Relaxed structures from a DFT study of the gas-phase ligand exchange Ni(tmeda)Cl2 + AlH3 → NiH(tmeda)Cl + AlH2Cl; tmeda: tetramethylethylenediamine

They can include metastable forms and fragments. Learned potentials proposed many of the starting structures.

A free molecule (6 C, 2 Cl, 16 H, 2 N and 1 Ni atoms, triplet), relaxed in ωB97X-D3(BJ):
27
pbc="F F F"
Ni -0.395 1.458 0.427
C 2.348 0.655 -0.374
H 2.402 0.186 0.614
H 3.041 0.149 -1.071
H 2.645 1.703 -0.248
N 0.971 0.602 -0.899
C 0.93 1.257 -2.218
H -0.1 1.26 -2.595
H 1.6 0.742 -2.929
H 1.254 2.301 -2.11
C 0.491 -0.792 -0.997
H 1.269 -1.444 -1.434
H -0.369 -0.799 -1.68
C 0.073 -1.31 0.371
H 0.923 -1.269 1.065
H -0.248 -2.366 0.3
N -1.005 -0.473 0.936
C -1.085 -0.649 2.397
H -1.869 0.009 2.795
H -0.133 -0.357 2.855
H -1.33 -1.697 2.65
C -2.309 -0.811 0.335
H -3.072 -0.124 0.72
H -2.278 -0.679 -0.752
H -2.584 -1.853 0.582
Cl -2.01 2.206 -0.89
Cl 0.838 2.097 2.152

A free molecule (6 C, 1 Cl, 17 H, 2 N and 1 Ni atoms, triplet), relaxed in ωB97X-D3(BJ):
27
pbc="F F F"
Ni -1.194 -0.03 1.071
C 0.275 2.439 0.308
H -0.323 2.959 1.068
H -0.329 2.396 -0.606
H 1.204 3.009 0.116
N 0.583 1.084 0.784
C 1.371 1.161 2.024
H 0.799 1.718 2.778
H 1.541 0.149 2.412
H 2.335 1.674 1.849
C 1.298 0.301 -0.241
H 1.776 -0.549 0.266
H 2.101 0.901 -0.707
C 0.336 -0.209 -1.306
H -0.165 0.639 -1.792
H 0.893 -0.756 -2.09
N -0.706 -1.062 -0.708
C -1.877 -1.15 -1.59
H -2.65 -1.76 -1.102
H -1.614 -1.614 -2.559
H -2.287 -0.145 -1.751
C -0.198 -2.414 -0.422
H 0.094 -2.927 -1.358
H -0.977 -2.99 0.091
H 0.659 -2.365 0.259
Cl -0.725 -1.443 2.737
H -2.219 0.984 0.468

A free molecule (6 C, 1 Cl, 17 H, 2 N and 1 Ni atoms, singlet), relaxed in ωB97X-D3(BJ):
27
pbc="F F F"
Ni 1.301 0.181 0.707
C 1.663 -0.534 -2.062
H 2.638 -0.035 -2.049
H 1.795 -1.556 -1.684
H 1.273 -0.568 -3.096
N 0.732 0.198 -1.181
C 0.658 1.605 -1.621
H 0.296 1.67 -2.665
H -0.015 2.174 -0.969
H 1.657 2.05 -1.547
C -0.6 -0.447 -1.232
H -1.104 -0.232 -2.192
H -0.441 -1.533 -1.18
C -1.447 0.009 -0.057
H -2.415 -0.527 -0.047
H -1.675 1.08 -0.151
N -0.703 -0.189 1.197
C -1.209 0.7 2.253
H -1.106 1.746 1.932
H -2.272 0.487 2.475
H -0.596 0.558 3.151
C -0.767 -1.585 1.656
H -0.388 -2.26 0.877
H -0.121 -1.687 2.537
H -1.806 -1.872 1.908
Cl 1.989 0.125 2.74
H 2.664 0.441 0.3

The products' complex (1 Al, 6 C, 2 Cl, 19 H, 2 N and 1 Ni atoms, triplet), relaxed in ωB97X-D3(BJ):
31
pbc="F F F"
Ni -0.58 -0.497 0.969
C -2.283 0.357 -1.402
H -3.139 -0.145 -0.931
H -2.181 1.356 -0.958
H -2.48 0.456 -2.485
N -1.065 -0.431 -1.157
C -1.235 -1.763 -1.766
H -1.446 -1.66 -2.847
H -2.062 -2.287 -1.272
H -0.338 -2.371 -1.614
C 0.118 0.247 -1.722
H 0.195 0.062 -2.809
H -0.01 1.329 -1.587
C 1.383 -0.218 -1.018
H 1.473 -1.31 -1.096
H 2.277 0.23 -1.489
N 1.331 0.119 0.42
C 1.585 1.552 0.642
H 1.531 1.769 1.716
H 2.584 1.832 0.263
H 0.823 2.164 0.145
C 2.327 -0.672 1.168
H 2.11 -1.74 1.045
H 3.349 -0.443 0.814
H 2.249 -0.424 2.234
Cl -0.252 2.713 3.513
Cl -0.47 -2.722 1.14
Al -1.329 1.009 2.813
H -0.334 -0.331 2.732
H -1.368 1.049 1.111
H -2.761 0.769 3.431

An intermediate (1 Al, 6 C, 2 Cl, 19 H, 2 N and 1 Ni atoms, triplet), relaxed in ωB97X-D3(BJ):
31
pbc="F F F"
Ni 0.084 -0.784 -0.978
C -1.188 1.944 -0.653
H -0.18 2.217 -0.319
H -1.225 2.092 -1.74
H -1.926 2.613 -0.173
N -1.485 0.536 -0.35
C -2.806 0.201 -0.912
H -3.583 0.866 -0.495
H -2.775 0.325 -2.003
H -3.04 -0.846 -0.693
C -1.469 0.273 1.102
H -2.138 0.974 1.635
H -1.854 -0.746 1.247
C -0.056 0.383 1.653
H -0.055 0.178 2.738
H 0.32 1.407 1.524
N 0.868 -0.538 0.953
C 0.865 -1.867 1.602
H 1.461 -2.562 0.997
H -0.157 -2.26 1.647
H 1.292 -1.794 2.618
C 2.238 0.004 0.97
H 2.912 -0.697 0.463
H 2.585 0.156 2.009
H 2.269 0.959 0.431
Cl -1.186 -2.622 -0.905
Cl 2.078 -2.023 -1.87
Al 2.158 0.059 -2.614
H 3.391 0.852 -1.996
H 1.804 0.152 -4.157
H 0.797 0.551 -1.732

The reactants' complex (1 Al, 6 C, 2 Cl, 19 H, 2 N and 1 Ni atoms, triplet), relaxed in ωB97X-D3(BJ):
31
pbc="F F F"
Ni -0.1 1.415 0.496
C -1.802 -0.975 0.865
H -1.732 -1.144 -0.216
H -2.006 -1.935 1.37
H -2.633 -0.283 1.045
N -0.547 -0.388 1.379
C -0.642 -0.244 2.845
H 0.267 0.233 3.229
H -0.788 -1.231 3.319
H -1.496 0.401 3.087
C 0.619 -1.223 1.009
H 0.392 -2.293 1.162
H 1.443 -0.959 1.686
C 1.018 -0.966 -0.437
H 0.189 -1.216 -1.113
H 1.883 -1.594 -0.715
N 1.334 0.468 -0.634
C 1.259 0.826 -2.065
H 1.408 1.909 -2.174
H 0.275 0.555 -2.463
H 2.042 0.294 -2.634
C 2.68 0.796 -0.124
H 2.855 1.873 -0.232
H 2.757 0.56 0.943
H 3.445 0.235 -0.69
Cl -1.822 1.907 -0.935
Cl 0.934 2.631 1.993
Al -2.738 0.275 -2.36
H -3.993 -0.251 -1.521
H -2.98 1.111 -3.695
H -1.521 -0.786 -2.421
